Relaxed structures from a DFT study of B on Si's site at the C core of the basal 30° Shockley partial in SiC (P63mc)

They can include metastable forms and reference structures, such as a clean host or a free molecule. Learned potentials proposed many of the starting structures, and made any amorphous part.

The defect in the dipole's cell (BC448Si447, charge -1), relaxed in r2SCAN:
896
Lattice="19.1785 -20.1684 -0.681 18.2296 20.1684 0.7312 0 0 12.3107" pbc="T T T"
Si 17.14 0.309 0.033
Si 20.813 -2.199 0.134
C 15.395 -0.33 0.09
Si 11.839 0.22 0.059
C 17.271 -17.957 0.191
Si 20.839 -17.334 0.195
C 20.888 -15.442 0.249
C 20.895 -5.353 0.243
Si 19.101 -4.728 0.23
C 19.049 -2.833 0.159
C 24.431 -2.8 0.186
Si 15.479 -2.219 0.194
Si 26.207 -2.137 0.197
C 15.553 -15.434 0.285
Si 19.115 -14.809 0.26
C 19.141 -12.913 0.291
C 24.503 -12.928 0.314
Si 15.584 -12.285 0.325
Si 20.926 -12.29 0.292
C 15.591 -10.402 0.325
C 20.932 -10.398 0.303
Si 17.367 -9.77 0.302
Si 22.713 -9.763 0.324
C 17.36 -7.878 0.285
C 22.705 -7.861 0.318
Si 15.577 -7.256 0.299
Si 20.916 -7.243 0.284
C 15.559 -5.373 0.272
Si 13.773 -4.747 0.312
Si 24.472 -4.696 0.279
C 13.74 -2.86 0.278
B 10.244 -2.311 0.315
C 13.806 -12.903 0.364
C 10.257 -10.39 0.427
C 26.288 -10.404 0.384
Si 12.036 -9.77 0.376
C 12.033 -7.893 0.356
Si 10.253 -7.279 0.417
Si 26.284 -7.212 0.392
C 10.249 -5.427 0.42
C 26.28 -5.3 0.359
Si 28.071 -9.77 0.451
C 28.067 -7.856 0.477
Si 8.51 -4.742 0.489
Si 29.896 -4.699 0.543
C 8.606 -2.871 0.519
C 31.674 -5.351 0.596
C 29.941 -2.802 0.604
Si 5.014 -2.223 0.648
Si 8.7 0.198 0.605
C 3.227 -2.844 0.665
Si 31.755 -2.192 0.69
C 5.077 -0.328 0.75
C 31.881 -0.297 0.837
Si 3.332 0.31 0.777
Si 35.424 0.321 0.837
Si 30.143 0.344 0.91
C 3.427 2.202 0.874
Si 7.061 2.773 0.939
C 8.854 2.097 0.991
C 30.203 2.242 1.025
Si 33.741 2.846 0.961
C 7.093 4.679 0.997
Si 5.307 5.333 0.965
Si 7.113 7.858 1.041
Si 28.48 2.972 1.142
Si 10.697 5.29 1.121
Si 32.018 5.376 1.069
C 10.69 7.209 1.124
C 28.491 4.827 1.163
Si 26.71 5.422 1.241
C 26.709 7.298 1.232
Si 12.472 7.849 1.206
Si 28.488 7.908 1.172
C 12.465 9.752 1.216
Si 24.929 10.404 1.227
C 24.931 12.283 1.222
Si 12.473 12.922 1.248
C 24.998 2.252 1.316
Si 12.517 2.77 1.35
C 12.496 4.676 1.256
C 23.182 4.753 1.322
Si 16.076 5.347 1.328
Si 21.404 5.373 1.343
C 16.053 7.245 1.284
C 21.385 7.265 1.309
Si 17.828 7.875 1.304
Si 23.155 7.899 1.284
C 17.819 9.765 1.292
C 23.151 9.777 1.265
Si 14.249 10.388 1.261
Si 19.598 10.4 1.292
C 14.254 12.29 1.282
C 19.605 12.293 1.299
Si 17.83 12.915 1.308
Si 23.163 12.913 1.268
C 17.855 14.805 1.339
C 23.178 14.792 1.299
Si 16.084 15.438 1.338
Si 21.418 15.432 1.336
Si 25.072 0.353 1.437
C 14.339 2.188 1.423
C 19.706 2.216 1.429
Si 17.915 2.835 1.428
Si 23.222 2.865 1.372
C 17.865 4.725 1.359
C 16.135 17.334 1.4
Si 17.927 17.963 1.417
C 23.342 -0.297 1.527
Si 19.803 0.32 1.536
C 18.004 19.859 1.495
C 18.058 -0.321 1.576
Si 14.444 0.293 1.602
C 19.932 -17.959 1.72
Si 18.169 -17.329 1.739
C 16.39 -2.845 1.732
C 21.728 -2.822 1.696
Si 18.143 -2.21 1.687
Si 23.498 -2.181 1.69
C 12.667 -0.348 1.7
C 18.216 -15.439 1.793
Si 16.447 -14.804 1.824
Si 21.795 -14.816 1.797
C 21.819 -12.916 1.828
Si 18.252 -12.289 1.834
C 18.259 -10.401 1.84
Si 20.037 -9.767 1.838
C 14.691 -7.877 1.847
C 20.029 -7.871 1.825
Si 18.244 -7.251 1.816
C 18.223 -5.364 1.781
C 23.581 -5.334 1.82
Si 16.435 -4.736 1.792
Si 21.779 -4.717 1.776
C 11.007 -2.79 1.841
C 27.207 -2.721 1.817
Si 12.776 -2.235 1.783
C 16.471 -12.912 1.854
Si 12.924 -12.272 1.914
Si 23.607 -12.295 1.85
C 12.927 -10.397 1.906
C 23.61 -10.397 1.869
Si 14.7 -9.766 1.867
Si 25.394 -9.761 1.914
C 25.387 -7.848 1.92
Si 12.906 -7.253 1.881
Si 23.596 -7.23 1.861
C 12.884 -5.371 1.863
Si 11.097 -4.709 1.915
Si 27.191 -4.655 1.904
Si 9.365 -9.77 1.974
C 9.363 -7.899 1.961
Si 7.596 -7.263 2.016
Si 28.966 -7.225 2.034
C 7.606 -5.391 2.036
C 28.976 -5.318 2.051
Si 5.852 -4.744 2.1
Si 7.713 -2.264 2.084
Si 29.052 -2.159 2.144
Si 32.583 -4.723 2.16
C 5.898 -2.855 2.154
C 32.634 -2.825 2.228
Si 2.356 -2.209 2.214
C 7.825 -0.369 2.203
Si 34.434 -2.201 2.266
C 2.422 -0.314 2.293
Si 0.671 0.318 2.316
Si 6.036 0.28 2.278
Si 27.635 0.55 2.348
C 34.522 -0.306 2.365
Si 32.764 0.33 2.402
C 6.128 2.172 2.445
Si 4.349 2.816 2.429
C 29.275 -0.293 2.455
C 32.846 2.219 2.496
C 4.396 4.712 2.488
Si 9.781 2.718 2.617
Si 31.093 2.862 2.566
C 9.791 4.643 2.626
C 31.126 4.75 2.614
Si 8.002 5.305 2.559
C 8.008 7.22 2.585
C 27.62 2.369 2.705
Si 29.371 5.42 2.694
C 29.377 7.296 2.703
Si 9.793 7.846 2.652
C 9.787 9.754 2.679
Si 11.57 10.39 2.745
Si 25.852 2.918 2.825
C 25.828 4.791 2.798
Si 13.393 5.322 2.798
Si 24.054 5.398 2.845
C 13.375 7.228 2.76
C 24.044 7.282 2.821
Si 15.154 7.863 2.81
Si 20.494 7.885 2.846
Si 25.818 7.906 2.777
C 15.144 9.758 2.806
C 20.487 9.771 2.829
C 25.816 9.778 2.758
Si 16.926 10.393 2.829
Si 22.264 10.405 2.809
C 11.57 12.299 2.772
C 16.933 12.291 2.842
C 22.27 12.292 2.81
Si 15.154 12.914 2.83
Si 20.499 12.916 2.838
C 11.607 2.134 2.899
C 22.356 2.23 2.931
Si 15.236 2.82 2.95
C 15.191 4.712 2.868
C 20.527 4.736 2.894
Si 18.744 5.36 2.89
C 18.722 7.255 2.85
C 15.18 14.807 2.862
C 20.52 14.802 2.869
Si 18.754 15.436 2.887
C 18.799 17.33 2.945
C 26.054 -0.247 2.991
Si 22.444 0.335 3.047
C 17.037 2.205 2.976
Si 20.575 2.847 2.953
C 15.402 -0.334 3.133
C 20.698 -0.311 3.094
Si 17.145 0.308 3.09
C 19.047 -2.833 3.24
Si 20.81 -2.199 3.214
C 17.271 -17.957 3.269
Si 20.84 -17.334 3.271
C 20.889 -15.442 3.326
Si 19.115 -14.809 3.337
C 15.557 -5.373 3.345
C 20.894 -5.353 3.322
Si 19.1 -4.728 3.309
C 13.723 -2.864 3.32
C 24.447 -2.787 3.262
Si 15.473 -2.223 3.252
Si 26.235 -2.118 3.281
Si 11.79 0.248 3.294
C 15.553 -15.434 3.362
C 13.807 -12.903 3.441
C 19.141 -12.913 3.368
C 24.5 -12.924 3.392
Si 15.585 -12.286 3.401
Si 20.926 -12.29 3.369
C 15.592 -10.402 3.399
C 20.932 -10.398 3.38
Si 17.367 -9.77 3.379
Si 22.713 -9.764 3.401
C 12.033 -7.89 3.432
C 17.36 -7.878 3.36
C 22.704 -7.862 3.396
Si 15.578 -7.256 3.375
Si 20.916 -7.244 3.362
C 26.282 -5.3 3.435
Si 13.771 -4.751 3.377
Si 24.478 -4.69 3.356
C 10.257 -10.389 3.505
C 26.288 -10.404 3.462
Si 12.036 -9.769 3.451
Si 28.071 -9.77 3.528
Si 10.254 -7.273 3.479
Si 26.285 -7.212 3.469
C 10.25 -5.407 3.481
Si 10.234 -2.312 3.542
C 28.067 -7.856 3.554
Si 8.481 -4.781 3.578
Si 29.894 -4.701 3.626
C 8.477 -2.913 3.643
C 31.673 -5.351 3.675
C 3.229 -2.843 3.734
C 29.937 -2.804 3.694
Si 5.017 -2.222 3.711
Si 31.75 -2.187 3.774
C 5.085 -0.327 3.792
Si 3.335 0.31 3.834
Si 8.595 0.257 3.84
C 31.861 -0.293 3.933
Si 35.426 0.321 3.915
C 3.429 2.201 3.948
Si 30.103 0.353 4.005
Si 7.039 2.799 4.022
Si 33.741 2.847 4.038
Si 5.301 5.341 4.043
C 8.813 2.138 4.087
C 30.206 2.24 4.109
C 7.082 4.695 4.076
Si 32.019 5.376 4.147
Si 7.112 7.858 4.118
C 10.219 -0.507 4.157
Si 28.475 2.928 4.229
C 28.487 4.803 4.245
Si 10.699 5.293 4.196
C 10.691 7.21 4.2
C 12.503 4.686 4.33
Si 26.713 5.417 4.319
C 26.71 7.295 4.309
Si 12.473 7.849 4.283
Si 28.487 7.91 4.25
C 12.465 9.752 4.293
C 23.151 9.778 4.342
Si 14.249 10.388 4.339
Si 24.929 10.406 4.303
C 24.933 12.286 4.296
Si 12.473 12.922 4.326
Si 23.164 12.914 4.343
C 24.998 2.261 4.39
Si 12.535 2.791 4.425
Si 23.223 2.866 4.447
C 17.864 4.724 4.437
C 23.182 4.754 4.4
Si 16.074 5.346 4.406
Si 21.404 5.374 4.42
C 16.052 7.244 4.362
C 21.385 7.265 4.387
Si 17.828 7.875 4.382
Si 23.155 7.899 4.361
C 17.819 9.765 4.37
Si 19.598 10.399 4.37
C 14.254 12.29 4.359
C 19.605 12.293 4.377
Si 17.83 12.915 4.386
C 17.855 14.805 4.417
C 23.179 14.795 4.37
Si 16.085 15.438 4.416
Si 21.418 15.433 4.41
Si 25.112 0.37 4.498
C 14.357 2.191 4.496
C 19.703 2.215 4.508
Si 17.912 2.833 4.506
C 16.136 17.333 4.477
Si 17.927 17.963 4.494
C 23.362 -0.289 4.588
Si 19.793 0.319 4.616
C 18.005 19.859 4.574
C 18.039 -0.32 4.657
Si 14.533 0.295 4.664
C 19.935 -17.96 4.797
Si 18.17 -17.33 4.816
C 16.374 -2.841 4.809
C 21.732 -2.82 4.771
Si 18.134 -2.209 4.764
Si 23.503 -2.174 4.762
C 12.846 -0.366 4.753
C 18.216 -15.44 4.871
Si 16.447 -14.804 4.902
Si 21.791 -14.812 4.876
C 16.47 -12.911 4.932
C 21.817 -12.913 4.906
Si 18.251 -12.289 4.912
Si 23.607 -12.295 4.929
C 18.259 -10.401 4.917
C 23.61 -10.396 4.947
Si 14.706 -9.774 4.944
Si 20.037 -9.767 4.916
C 14.704 -7.892 4.924
C 20.028 -7.871 4.903
Si 18.242 -7.25 4.894
Si 23.597 -7.23 4.937
C 12.925 -5.417 4.942
C 18.218 -5.363 4.858
C 23.582 -5.334 4.894
Si 16.428 -4.735 4.87
Si 21.781 -4.716 4.852
C 27.198 -2.731 4.898
Si 12.866 -2.262 4.875
Si 12.924 -12.271 4.99
C 12.928 -10.395 4.983
Si 25.394 -9.761 4.991
C 9.367 -7.886 5.037
C 25.388 -7.847 4.998
Si 12.927 -7.28 4.959
Si 11.15 -4.83 5.007
Si 27.188 -4.658 4.982
C 11.162 -3.002 4.998
Si 9.367 -9.764 5.051
Si 7.592 -7.272 5.098
Si 28.965 -7.227 5.112
C 7.593 -5.402 5.122
C 28.974 -5.322 5.13
Si 5.834 -4.753 5.181
Si 32.585 -4.724 5.236
C 5.848 -2.868 5.241
Si 7.611 -2.251 5.191
Si 29.023 -2.148 5.223
C 32.639 -2.828 5.303
Si 2.363 -2.209 5.291
Si 34.437 -2.201 5.343
C 7.617 -0.357 5.298
C 2.441 -0.313 5.37
C 34.529 -0.306 5.44
Si 0.679 0.317 5.393
Si 5.933 0.301 5.369
C 29.162 -0.262 5.516
Si 32.776 0.331 5.471
C 6.102 2.189 5.525
Si 4.336 2.83 5.51
C 32.85 2.221 5.573
Si 31.098 2.864 5.64
C 4.389 4.721 5.566
Si 8.004 5.308 5.636
Si 9.799 2.736 5.686
C 9.797 4.652 5.703
C 31.127 4.752 5.691
C 8.008 7.222 5.663
Si 9.793 7.846 5.731
C 27.591 2.373 5.779
Si 29.372 5.423 5.763
C 13.374 7.227 5.839
C 29.378 7.298 5.778
C 9.788 9.754 5.757
C 25.817 9.782 5.835
Si 11.57 10.39 5.823
C 11.57 12.299 5.85
C 10.244 -0.517 5.896
Si 25.837 2.929 5.9
C 15.189 4.711 5.949
C 25.822 4.798 5.878
Si 13.391 5.322 5.881
Si 24.051 5.402 5.923
C 18.722 7.255 5.928
C 24.043 7.285 5.898
Si 15.153 7.863 5.889
Si 20.495 7.885 5.924
Si 25.819 7.908 5.853
C 15.144 9.757 5.884
C 20.488 9.771 5.907
Si 16.926 10.393 5.906
Si 22.265 10.405 5.886
C 16.933 12.29 5.919
C 22.271 12.294 5.887
Si 15.155 12.914 5.908
Si 20.5 12.917 5.915
C 15.181 14.806 5.939
C 20.522 14.804 5.946
C 25.947 -0.285 6.047
C 11.637 2.153 5.957
C 22.359 2.23 6.008
Si 15.232 2.82 6.032
Si 20.577 2.846 6.03
C 20.528 4.736 5.971
Si 18.745 5.36 5.968
Si 18.755 15.437 5.964
C 18.803 17.331 6.022
Si 22.455 0.335 6.115
Si 27.59 0.554 6.142
C 17.034 2.205 6.059
C 15.392 -0.33 6.245
C 20.705 -0.311 6.167
Si 11.867 0.26 6.205
Si 17.14 0.309 6.189
C 17.271 -17.957 6.347
C 19.046 -2.833 6.315
C 24.431 -2.8 6.341
Si 15.481 -2.22 6.35
Si 20.812 -2.2 6.289
Si 20.838 -17.333 6.351
C 15.553 -15.434 6.441
C 20.888 -15.442 6.404
Si 19.115 -14.809 6.415
C 19.141 -12.913 6.446
Si 20.926 -12.289 6.447
C 17.36 -7.878 6.44
Si 20.916 -7.243 6.439
C 15.559 -5.374 6.427
C 20.894 -5.353 6.398
Si 19.099 -4.728 6.385
Si 24.472 -4.696 6.434
C 13.735 -2.862 6.431
Si 26.207 -2.137 6.352
C 13.806 -12.903 6.519
C 24.502 -12.927 6.47
Si 15.584 -12.286 6.48
C 15.592 -10.403 6.48
C 20.932 -10.397 6.458
C 26.288 -10.404 6.54
Si 12.036 -9.77 6.531
Si 17.367 -9.77 6.458
Si 22.713 -9.762 6.479
C 12.033 -7.891 6.511
C 22.705 -7.861 6.473
Si 15.579 -7.258 6.454
Si 26.284 -7.212 6.548
C 26.28 -5.3 6.514
Si 13.775 -4.753 6.467
Si 10.251 -2.32 6.487
C 10.257 -10.389 6.582
Si 28.071 -9.77 6.606
C 28.067 -7.856 6.632
Si 10.254 -7.277 6.571
C 10.251 -5.409 6.574
Si 8.482 -4.78 6.648
Si 29.896 -4.699 6.699
C 8.487 -2.905 6.687
Si 8.67 0.243 6.75
C 31.674 -5.351 6.752
C 3.224 -2.844 6.82
C 29.941 -2.802 6.759
Si 5.006 -2.221 6.804
Si 31.755 -2.192 6.845
C 5.077 -0.327 6.905
Si 3.33 0.311 6.933
C 31.881 -0.297 6.992
Si 35.424 0.321 6.993
C 3.426 2.203 7.029
Si 30.143 0.344 7.066
C 8.848 2.114 7.145
Si 7.053 2.784 7.094
Si 33.741 2.846 7.117
Si 5.305 5.336 7.12
C 30.203 2.243 7.181
C 7.09 4.685 7.152
Si 32.018 5.376 7.225
Si 7.112 7.859 7.196
Si 28.48 2.972 7.297
C 28.491 4.828 7.318
Si 10.697 5.293 7.278
C 10.69 7.21 7.279
Si 28.488 7.908 7.327
C 12.496 4.681 7.415
Si 26.71 5.422 7.396
C 16.053 7.245 7.439
C 26.709 7.299 7.387
Si 12.473 7.85 7.362
Si 23.155 7.899 7.439
C 12.465 9.752 7.371
C 17.819 9.765 7.447
C 23.151 9.777 7.42
Si 14.249 10.388 7.417
Si 19.599 10.4 7.447
Si 24.929 10.403 7.382
C 14.254 12.29 7.437
C 24.931 12.282 7.377
Si 12.473 12.922 7.403
Si 23.163 12.912 7.424
C 24.998 2.252 7.471
Si 12.52 2.779 7.513
Si 23.222 2.865 7.528
C 17.865 4.725 7.515
C 23.182 4.753 7.478
Si 16.075 5.347 7.484
Si 21.404 5.373 7.498
C 21.385 7.265 7.465
Si 17.828 7.875 7.46
C 19.606 12.293 7.454
Si 17.83 12.915 7.463
C 17.855 14.805 7.494
C 23.177 14.793 7.454
Si 16.084 15.438 7.494
Si 21.416 15.432 7.491
Si 25.072 0.353 7.593
C 14.339 2.188 7.58
C 19.705 2.215 7.584
Si 17.915 2.835 7.584
C 16.136 17.334 7.555
Si 17.928 17.963 7.572
C 18.056 -0.322 7.732
C 23.341 -0.297 7.682
Si 19.802 0.32 7.692
C 18.005 19.859 7.651
Si 18.141 -2.211 7.844
Si 23.498 -2.182 7.845
Si 14.444 0.294 7.76
C 19.933 -17.959 7.876
Si 18.169 -17.329 7.894
C 18.216 -15.439 7.949
C 18.222 -5.364 7.936
Si 16.433 -4.737 7.95
Si 21.779 -4.718 7.931
C 16.384 -2.845 7.891
C 21.727 -2.822 7.851
C 12.658 -0.353 7.855
Si 16.447 -14.804 7.979
Si 21.794 -14.816 7.953
C 16.471 -12.912 8.01
C 21.819 -12.916 7.984
Si 18.252 -12.289 7.99
Si 23.607 -12.295 8.006
C 18.259 -10.401 7.995
C 23.61 -10.396 8.024
Si 14.701 -9.768 8.022
Si 20.037 -9.767 7.994
C 14.693 -7.88 8.002
C 20.029 -7.871 7.98
Si 12.911 -7.261 8.039
Si 18.244 -7.251 7.972
Si 23.596 -7.23 8.017
C 12.892 -5.379 8.023
C 23.58 -5.334 7.975
C 27.207 -2.721 7.972
Si 12.818 -2.237 7.969
Si 12.924 -12.272 8.069
C 12.927 -10.396 8.062
Si 9.366 -9.768 8.13
Si 25.394 -9.761 8.069
C 9.365 -7.894 8.117
C 25.387 -7.848 8.076
Si 11.111 -4.751 8.103
Si 27.191 -4.655 8.059
C 11.061 -2.832 8.116
Si 7.593 -7.271 8.177
Si 28.966 -7.225 8.189
C 7.6 -5.399 8.198
C 28.976 -5.318 8.206
Si 5.845 -4.747 8.26
Si 32.583 -4.723 8.315
C 5.881 -2.855 8.317
Si 7.675 -2.258 8.274
Si 29.052 -2.159 8.299
C 32.634 -2.825 8.383
Si 2.357 -2.209 8.373
Si 34.435 -2.201 8.421
C 7.832 -0.366 8.356
C 2.423 -0.314 8.45
Si 6.035 0.284 8.436
C 34.522 -0.306 8.521
Si 0.672 0.318 8.472
Si 27.635 0.55 8.503
C 29.274 -0.293 8.61
Si 32.764 0.329 8.557
C 6.127 2.174 8.6
Si 4.348 2.817 8.585
C 4.395 4.713 8.643
C 32.846 2.22 8.651
Si 31.093 2.862 8.721
Si 8.002 5.306 8.715
C 8.008 7.221 8.74
Si 9.78 2.721 8.777
C 9.791 4.644 8.781
C 31.126 4.751 8.77
Si 29.371 5.42 8.849
Si 9.793 7.846 8.809
C 9.787 9.754 8.835
C 27.62 2.369 8.861
C 13.375 7.228 8.916
C 29.377 7.296 8.858
Si 25.819 7.907 8.932
C 25.817 9.779 8.914
Si 11.57 10.39 8.901
C 11.57 12.299 8.927
Si 25.852 2.919 8.98
C 15.19 4.711 9.024
C 20.527 4.736 9.049
C 25.828 4.791 8.953
Si 13.393 5.323 8.957
Si 18.744 5.36 9.046
Si 24.054 5.398 9
C 18.722 7.255 9.006
C 24.044 7.283 8.976
Si 15.154 7.863 8.966
Si 20.494 7.885 9.001
C 15.144 9.758 8.962
C 20.487 9.771 8.985
Si 16.927 10.393 8.984
Si 22.265 10.405 8.964
C 16.933 12.291 8.997
C 22.27 12.292 8.966
Si 15.154 12.914 8.986
Si 20.499 12.916 8.994
C 15.18 14.807 9.017
C 20.52 14.803 9.025
Si 18.754 15.436 9.043
C 26.054 -0.247 9.146
C 11.603 2.128 9.053
C 17.036 2.205 9.132
C 22.356 2.23 9.086
Si 15.234 2.819 9.108
Si 20.575 2.847 9.109
C 18.8 17.33 9.101
C 20.698 -0.311 9.249
Si 17.143 0.308 9.247
Si 22.444 0.335 9.202
C 15.398 -0.335 9.291
C 17.271 -17.957 9.424
Si 20.84 -17.334 9.427
C 19.047 -2.833 9.395
C 24.447 -2.787 9.417
Si 15.473 -2.224 9.421
Si 20.81 -2.199 9.369
Si 26.235 -2.118 9.436
C 15.554 -15.434 9.518
C 20.889 -15.443 9.482
Si 19.115 -14.809 9.492
C 19.141 -12.913 9.524
C 24.5 -12.924 9.547
Si 20.926 -12.29 9.524
C 20.932 -10.398 9.536
Si 17.367 -9.77 9.535
C 17.36 -7.878 9.516
Si 15.578 -7.257 9.532
Si 20.916 -7.244 9.518
C 15.558 -5.374 9.503
C 20.894 -5.353 9.477
Si 13.771 -4.753 9.544
Si 19.1 -4.728 9.464
Si 24.478 -4.69 9.511
C 13.723 -2.866 9.501
Si 11.782 0.238 9.467
C 13.807 -12.903 9.597
Si 15.585 -12.286 9.557
C 15.592 -10.402 9.556
C 26.288 -10.404 9.618
Si 12.036 -9.769 9.608
Si 22.713 -9.764 9.557
C 12.033 -7.89 9.589
C 22.704 -7.862 9.551
Si 10.254 -7.274 9.644
Si 26.285 -7.212 9.624
C 26.282 -5.3 9.59
C 10.257 -10.389 9.66
Si 28.071 -9.77 9.684
C 28.067 -7.856 9.709
C 10.251 -5.407 9.653
Si 8.48 -4.784 9.74
C 31.673 -5.351 9.83
Si 29.894 -4.701 9.781
C 8.473 -2.917 9.797
C 29.937 -2.803 9.849
Si 10.228 -2.325 9.804
C 3.23 -2.843 9.895
Si 5.019 -2.222 9.881
Si 31.75 -2.187 9.93
C 5.089 -0.327 9.95
Si 3.337 0.309 9.991
Si 8.606 0.252 10.013
C 31.861 -0.293 10.088
Si 35.426 0.321 10.071
C 3.43 2.201 10.104
Si 30.103 0.353 10.161
C 8.812 2.136 10.242
Si 7.04 2.797 10.179
Si 33.741 2.847 10.194
C 7.083 4.693 10.231
Si 5.302 5.34 10.199
C 10.221 -0.52 10.34
C 30.205 2.24 10.265
Si 32.019 5.376 10.302
Si 7.112 7.858 10.274
Si 28.475 2.928 10.384
C 28.487 4.803 10.4
Si 10.699 5.29 10.353
C 10.691 7.209 10.356
Si 12.473 7.848 10.439
Si 28.487 7.91 10.405
C 12.465 9.752 10.449
C 24.998 2.262 10.545
C 12.501 4.681 10.487
Si 26.712 5.417 10.474
C 16.052 7.244 10.517
C 21.385 7.265 10.542
C 26.71 7.295 10.464
Si 17.828 7.875 10.538
Si 23.155 7.899 10.517
C 17.819 9.765 10.525
C 23.151 9.778 10.498
Si 14.249 10.388 10.494
Si 19.598 10.399 10.525
Si 24.929 10.405 10.46
C 14.254 12.29 10.514
C 19.605 12.293 10.532
C 24.932 12.285 10.455
Si 12.473 12.922 10.481
Si 17.83 12.915 10.541
Si 23.164 12.913 10.501
C 23.18 14.795 10.529
Si 12.529 2.781 10.585
Si 23.223 2.866 10.602
C 17.864 4.724 10.592
C 23.182 4.754 10.555
Si 16.074 5.345 10.562
Si 21.404 5.374 10.575
C 17.855 14.805 10.572
Si 16.085 15.438 10.571
Si 21.418 15.433 10.568
C 16.136 17.333 10.633
C 23.362 -0.289 10.743
Si 25.112 0.37 10.653
C 14.354 2.188 10.652
C 19.703 2.215 10.663
Si 17.912 2.833 10.662
Si 17.928 17.963 10.65
C 18.005 19.859 10.73
C 18.039 -0.32 10.812
Si 14.526 0.29 10.825
Si 19.793 0.319 10.771
C 21.732 -2.82 10.926
Si 18.136 -2.209 10.92
Si 23.503 -2.174 10.917
C 12.844 -0.372 10.916
C 19.935 -17.96 10.953
Si 18.17 -17.33 10.972
C 18.217 -15.44 11.026
Si 21.792 -14.813 11.031
C 18.219 -5.363 11.014
C 23.582 -5.335 11.049
Si 16.43 -4.735 11.027
Si 21.781 -4.716 11.008
C 16.379 -2.842 10.968
Si 16.447 -14.804 11.057
C 16.47 -12.911 11.088
C 21.818 -12.914 11.062
Si 12.924 -12.271 11.146
Si 18.251 -12.289 11.068
Si 23.607 -12.296 11.085
C 12.928 -10.396 11.139
C 18.258 -10.401 11.073
C 23.61 -10.397 11.103
Si 14.704 -9.772 11.1
Si 20.037 -9.767 11.072
Si 25.394 -9.761 11.147
C 14.701 -7.89 11.08
C 20.028 -7.871 11.058
Si 12.923 -7.274 11.118
Si 18.242 -7.251 11.05
Si 23.597 -7.23 11.093
C 12.917 -5.409 11.101
Si 27.188 -4.658 11.137
C 27.198 -2.731 11.053
Si 12.825 -2.27 11.063
Si 9.367 -9.766 11.208
C 9.366 -7.891 11.195
C 25.388 -7.847 11.153
Si 11.138 -4.799 11.196
Si 7.594 -7.267 11.258
Si 28.965 -7.227 11.267
C 7.598 -5.398 11.283
C 28.974 -5.322 11.285
Si 5.842 -4.75 11.34
C 11.107 -2.975 11.279
Si 32.585 -4.724 11.392
C 5.867 -2.867 11.404
Si 7.651 -2.256 11.376
Si 2.363 -2.209 11.449
Si 29.023 -2.148 11.378
C 32.639 -2.828 11.458
Si 34.437 -2.201 11.498
C 7.624 -0.359 11.46
C 2.441 -0.313 11.525
Si 0.68 0.317 11.549
Si 5.942 0.298 11.528
C 34.529 -0.306 11.595
Si 32.776 0.331 11.626
C 29.162 -0.262 11.671
C 6.104 2.186 11.681
C 32.85 2.221 11.728
Si 4.339 2.828 11.666
C 4.389 4.72 11.721
Si 9.798 2.726 11.845
Si 31.097 2.864 11.795
C 31.127 4.752 11.846
Si 8.004 5.304 11.792
C 8.008 7.22 11.818
C 27.591 2.373 11.934
C 9.796 4.648 11.859
Si 29.372 5.423 11.919
C 29.378 7.297 11.933
Si 9.793 7.845 11.886
C 9.787 9.754 11.912
C 25.822 4.798 12.033
Si 13.391 5.319 12.036
C 13.374 7.226 11.994
Si 15.153 7.862 12.044
Si 25.818 7.907 12.009
C 15.144 9.757 12.039
C 25.817 9.78 11.991
Si 11.57 10.39 11.978
Si 22.265 10.405 12.042
C 11.57 12.299 12.005
C 22.271 12.293 12.043
C 10.251 -0.642 12.129
C 11.626 2.131 12.112
Si 25.837 2.929 12.055
C 15.189 4.711 12.104
C 20.528 4.736 12.126
Si 18.745 5.36 12.123
Si 24.051 5.402 12.078
C 18.722 7.255 12.083
C 24.043 7.285 12.054
Si 20.495 7.885 12.079
C 20.487 9.771 12.062
Si 16.926 10.393 12.062
C 16.933 12.29 12.075
Si 15.155 12.914 12.063
Si 20.5 12.917 12.071
C 15.181 14.806 12.095
C 20.522 14.803 12.102
Si 18.755 15.437 12.12
C 25.947 -0.285 12.202
C 17.034 2.206 12.214
C 22.36 2.23 12.163
Si 15.231 2.818 12.187
Si 20.577 2.847 12.186
C 18.803 17.331 12.178
C 20.706 -0.311 12.322
Si 22.455 0.335 12.27
Si 27.59 0.554 12.297
